Relaxed surfaces of NaSbO3 (Pnma)

Miller indices refer to the conventional cell with roughly a = 5.5 Å, b = 7.7 Å, c = 5.4 Å. A slab's termination, or an adsorbate's site, needn't be the most stable one. Unless it was free, the lattice is the bulk crystal's, which may come from another functional.

A (001) slab (8 Na, 24 O and 8 Sb atoms), relaxed in r2SCAN:
40
Lattice="5.4616 0 0 0 7.6774 0 0 0 25.0864" pbc="T T F"
O 3.924 4 7.437
O 3.924 7.516 7.437
Na 2.748 1.919 7.753
O 0.182 1.919 7.988
Na 2.682 5.758 8.195
Sb 5.328 0.047 8.622
Sb 5.328 3.792 8.622
O 0.347 5.758 8.799
O 1.633 0.32 9.496
O 1.633 3.519 9.496
O 4.383 0.325 10.288
O 4.383 3.514 10.288
O 2.859 5.758 10.689
Sb 2.657 3.845 11.183
Na 5.198 5.758 11.217
Sb 2.657 7.671 11.183
Na 0.195 1.919 11.251
O 2.5 1.919 11.636
O 1.027 4.181 12.245
O 1.027 7.335 12.245
O 3.758 4.181 12.841
O 3.758 7.335 12.841
O 5.23 1.919 13.45
Na 2.926 1.919 13.835
Sb 5.388 3.845 13.903
Na 2.467 5.758 13.869
Sb 5.388 7.671 13.903
O 0.128 5.758 14.397
O 1.652 0.325 14.799
O 1.652 3.514 14.799
O 4.364 0.32 15.591
O 4.364 3.519 15.591
O 3.078 5.758 16.288
Sb 2.597 0.047 16.464
Sb 2.597 3.792 16.464
Na 5.413 5.758 16.892
O 2.913 1.919 17.098
Na 0.017 1.919 17.334
O 1.193 4 17.65
O 1.193 7.516 17.65

A (100) slab (8 Na, 24 O and 8 Sb atoms), relaxed in r2SCAN:
40
Lattice="5.3879 0 0 0 7.6774 0 0 0 25.2532" pbc="T T F"
O 3.996 3.933 7.297
O 3.996 7.584 7.297
Na 5.321 5.758 7.511
Na 5.156 1.919 7.918
O 2.112 5.758 8.466
Sb 2.8 3.897 8.715
Sb 2.8 7.619 8.715
O 3.032 1.919 8.867
O 1.014 0.3 9.473
O 1.014 3.539 9.473
O 3.796 4.213 10.326
O 3.796 7.303 10.326
Na 2.832 1.919 11.211
Sb 0.116 3.859 11.233
Sb 0.116 7.657 11.233
O 5.083 1.919 11.336
O 0.588 5.758 11.255
Na 2.835 5.758 11.639
O 1.736 0.296 12.326
O 1.736 3.543 12.326
O 4.43 4.134 12.927
O 4.43 7.382 12.927
Na 0.141 1.919 13.614
O 2.389 5.758 13.918
Sb 2.81 0.02 14.02
O 3.282 1.919 13.998
Sb 2.81 3.818 14.02
Na 0.138 5.758 14.042
O 1.102 0.374 14.927
O 1.102 3.464 14.927
O 3.708 4.139 15.781
O 3.708 7.377 15.781
O 0.338 5.758 16.386
Sb 0.106 0.058 16.538
Sb 0.106 3.78 16.538
O 4.806 1.919 16.787
Na 2.462 5.758 17.335
Na 2.627 1.919 17.742
O 1.302 0.094 17.956
O 1.302 3.745 17.956

A (121) slab (16 Na, 48 O and 16 Sb atoms), relaxed in r2SCAN:
80
Lattice="7.672 0 0 -0.1043 10.8531 0 0 0 25.3223" pbc="T T F"
O 1.632 10.802 7.343
O 5.468 2.784 7.434
O 5.852 8.275 7.421
O 1.555 5.308 7.463
Na 3.691 9.431 7.729
Na 3.712 4.24 7.877
Na 7.425 4.071 8.058
O 3.75 6.736 8.14
Na -0.003 9.415 8.158
O 3.908 0.763 8.738
Sb 1.937 1.178 8.715
Sb 5.741 1.499 8.743
O 0.06 1.846 8.672
Sb 1.861 6.622 8.738
Sb 5.633 6.993 8.748
O 7.59 6.89 9.114
O 5.45 5.158 9.536
O 2.085 8.47 9.478
O 2.416 2.903 9.612
O 6.139 10.626 9.608
O 5.201 7.964 10.332
O 1.622 0.251 10.371
O 5.546 2.411 10.425
O 2.238 5.698 10.365
O 0.042 4.063 10.782
Na 7.599 1.522 11.193
Na 3.694 1.427 11.293
Sb 1.95 4.004 11.29
Sb 5.797 4.149 11.281
Sb 1.886 9.429 11.278
Sb 5.722 9.575 11.29
O -0.054 9.02 11.35
O 3.794 10 11.387
Na 0.198 6.719 11.452
Na 3.93 6.608 11.56
O 3.867 4.072 11.748
O 6.004 5.809 12.296
O 2.211 7.819 12.33
O 6.228 0.28 12.433
O 1.656 2.376 12.359
O 1.549 5.16 12.89
O 6.12 3.063 12.964
O 5.461 8.473 12.992
O 1.668 10.484 13.026
O 3.909 1.367 13.574
Na 3.742 9.684 13.763
O 3.878 6.293 13.935
Na 7.474 9.574 13.87
Sb 1.979 1.291 14.042
Sb 5.826 1.436 14.033
Na 4.082 4.012 14.029
Sb 1.95 6.718 14.032
Sb 5.786 6.864 14.044
O 0.054 7.272 13.972
Na 0.177 3.917 14.129
O 0.062 1.377 14.54
O 2.23 3.028 14.898
O 6.154 5.189 14.952
O 2.471 8.328 14.99
O 5.434 10.595 14.957
O 5.36 2.536 15.71
O 1.533 5.667 15.714
O 2.326 0.282 15.787
O 5.587 7.823 15.844
O 0.082 9.403 16.209
Sb 2.035 3.94 16.58
Sb 5.839 4.261 16.607
O 3.868 4.676 16.584
Sb 2.039 9.3 16.575
Sb 5.811 9.671 16.585
O 0.044 3.594 16.65
Na 0.003 6.878 17.164
O 3.922 9.556 17.183
Na 0.351 1.369 17.264
Na 4.065 1.199 17.446
Na 3.981 6.862 17.593
O 6.221 0.132 17.86
O 2.308 2.656 17.888
O 1.82 8.018 17.901
O 6.04 5.491 17.979

A (120) slab (16 Na, 48 O and 16 Sb atoms), relaxed in r2SCAN:
80
Lattice="5.3879 0 0 0 13.3514 0 0 0 27.0943" pbc="T T F"
O 2.568 1.303 6.806
O 3.453 8.004 7.109
Na 2.757 5.825 7.61
Na 2.641 12.492 7.594
O 0.53 5.493 8.025
O 1.16 10.129 8.211
O 4.847 12.263 8.186
Sb 2.635 2.357 8.286
Sb 2.653 9.004 8.422
O 3.69 3.899 8.542
Na 5.275 7.555 8.673
O 0.917 2.822 8.954
Na 0.02 0.795 9.459
O 3.967 9.816 9.482
Sb 0.03 4.555 9.561
O 1.997 7.667 9.606
Sb 0.019 11.221 9.627
O 3.243 1.289 9.754
O 1.682 12.34 9.902
O 4.25 6.069 10.189
O 1.584 5.133 10.688
O 4.321 12.275 10.942
O 0.603 10.034 11.102
Sb 2.711 0.022 11.241
O 4.894 3.511 11.192
Sb 2.682 6.68 11.212
Na 2.678 3.222 11.269
O 1.111 1.188 11.509
Na 2.811 10.282 11.491
O 3.751 8.228 11.858
O 1.136 7.425 12.215
O 3.765 1.211 12.406
Na 0.051 5.434 12.617
Sb 5.385 2.289 12.72
Sb 0.012 8.955 12.689
O 2.208 12.203 12.725
O 3.189 5.705 12.863
Na 5.358 12.436 12.968
O 1.557 3.408 13.183
O 4.28 10.448 13.392
O 1.587 9.713 13.702
O 4.251 3.402 13.911
Na 2.664 7.725 14.126
O 0.495 1.105 14.232
Sb 2.691 4.521 14.374
O 4.902 7.958 14.369
Sb 2.705 11.207 14.405
Na 2.745 1.376 14.477
O 1.071 5.599 14.689
O 3.83 12.737 14.879
O 1.057 11.933 15.236
O 3.804 5.622 15.585
Na 0.117 9.879 15.604
Na 5.372 3.588 15.826
Sb 5.376 0.13 15.882
O 2.2 3.299 15.903
Sb 0.017 6.788 15.854
O 3.297 10.128 15.992
O 1.627 7.886 16.152
O 4.278 1.677 16.406
O 1.556 0.741 16.906
O 4.376 7.822 17.192
O 0.549 5.521 17.34
Sb 2.724 2.255 17.533
Sb 2.712 8.94 17.467
O 4.691 12.494 17.489
Na 2.714 6.015 17.635
O 1.273 10.346 17.612
O 3.611 3.988 18.14
Na 2.581 12.607 18.421
O 0.996 2.911 18.552
Sb 5.347 11.157 18.673
Sb 5.329 4.453 18.809
O 2.153 7.899 18.908
O 3.854 10.033 18.884
O 3.224 1.317 19.069
Na 0.063 0.985 19.484
Na 5.335 7.67 19.501
O 0.759 12.158 19.985
O 5.262 5.507 20.288

A (010) slab (8 Na, 24 O and 8 Sb atoms), relaxed in r2SCAN with the first 14 atoms held:
40
Lattice="5.3879 0 0 0 5.4616 0 0 0 28.6036" pbc="T T F"
O 1.092 1.12 12.82
O 1.602 3.851 12.82
Sb 2.694 0 13.168
Sb 0 2.731 13.168
O 3.786 1.61 13.516
O 4.296 4.341 13.516
Na 5.341 0.218 15.087
O 0.475 2.602 15.087
Na 2.741 2.949 15.087
O 2.219 5.333 15.087
O 3.786 1.61 16.658
O 4.296 4.341 16.658
Sb 2.694 0 17.007
Sb 0 2.731 17.007
Na 0.043 0.209 7.366
O 0.338 2.632 7.421
Na 2.651 2.939 7.366
O 2.356 5.362 7.421
O 3.733 1.681 9.051
O 4.349 4.412 9.051
Sb 2.679 0.012 9.312
Sb 0.015 2.743 9.312
O 1.086 1.132 9.73
O 1.608 3.863 9.73
Na 2.658 2.509 11.208
Na 0.036 5.24 11.208
O 3.164 0.134 11.27
O 4.918 2.865 11.27
O 1.124 1.157 17.449
O 1.57 3.887 17.449
O 3.205 0.114 18.95
Na 2.597 2.511 18.966
O 4.877 2.845 18.95
Na 0.097 5.242 18.966
O 1.134 1.12 20.697
O 1.56 3.851 20.697
Sb 5.318 2.692 20.838
Sb 2.764 5.423 20.838
O 3.793 1.561 21.37
O 4.289 4.292 21.37

A (101) slab (12 Na, 36 O and 12 Sb atoms), relaxed in r2SCAN with the first 20 atoms held:
60
Lattice="7.672 0 0 0 7.6774 0 0 0 25.0246" pbc="T T F"
O 6.126 1.919 11.246
O 0.135 4.187 11.321
O 0.135 7.329 11.321
O 2.474 5.758 11.426
Sb 2.048 0 11.674
Sb 5.884 0 11.674
Sb 2.048 3.839 11.674
Sb 5.884 3.839 11.674
O 1.623 1.919 11.922
O 3.962 0.348 12.028
O 3.962 3.49 12.028
O 5.642 5.758 12.103
Na 0.034 5.758 13.405
Na 3.804 5.758 13.472
O 6.264 0.348 13.583
O 6.264 3.49 13.583
O 1.721 4.187 13.601
O 1.721 7.329 13.601
Na 4.181 1.919 13.711
Na 0.279 1.919 13.779
O 2.229 1.919 7.19
O 3.938 4.178 7.323
O 3.938 7.338 7.323
O 6.25 5.758 7.423
Sb 2.057 0.056 7.815
Sb 2.057 3.782 7.815
O 5.462 1.919 7.895
Sb 5.804 3.871 7.861
Sb 5.804 7.645 7.861
O 0.074 0.314 7.978
O 0.074 3.524 7.978
O 1.76 5.758 7.965
Na 0.028 5.758 9.613
Na 3.798 5.758 9.604
O 2.377 0.344 9.7
O 2.377 3.494 9.7
O 5.492 4.189 9.738
O 5.492 7.327 9.738
Na 0.268 1.919 9.849
Na 4.087 1.919 9.994
O 2.318 1.919 14.993
O 4.022 4.17 15.061
O 4.022 7.346 15.061
O 6.368 5.758 15.2
Sb 2.133 0.017 15.551
Sb 2.133 3.821 15.551
Sb 5.913 3.859 15.553
Sb 5.913 7.657 15.553
O 5.487 1.919 15.732
O 0.18 0.362 15.838
O 0.18 3.476 15.838
O 1.84 5.758 15.949
O 2.439 0.325 17.423
O 2.439 3.513 17.423
O 5.683 4.125 17.442
Na 7.564 5.758 17.353
O 5.683 7.391 17.442
Na 3.908 5.758 17.521
Na 0.604 1.919 17.553
Na 4.159 1.919 17.664
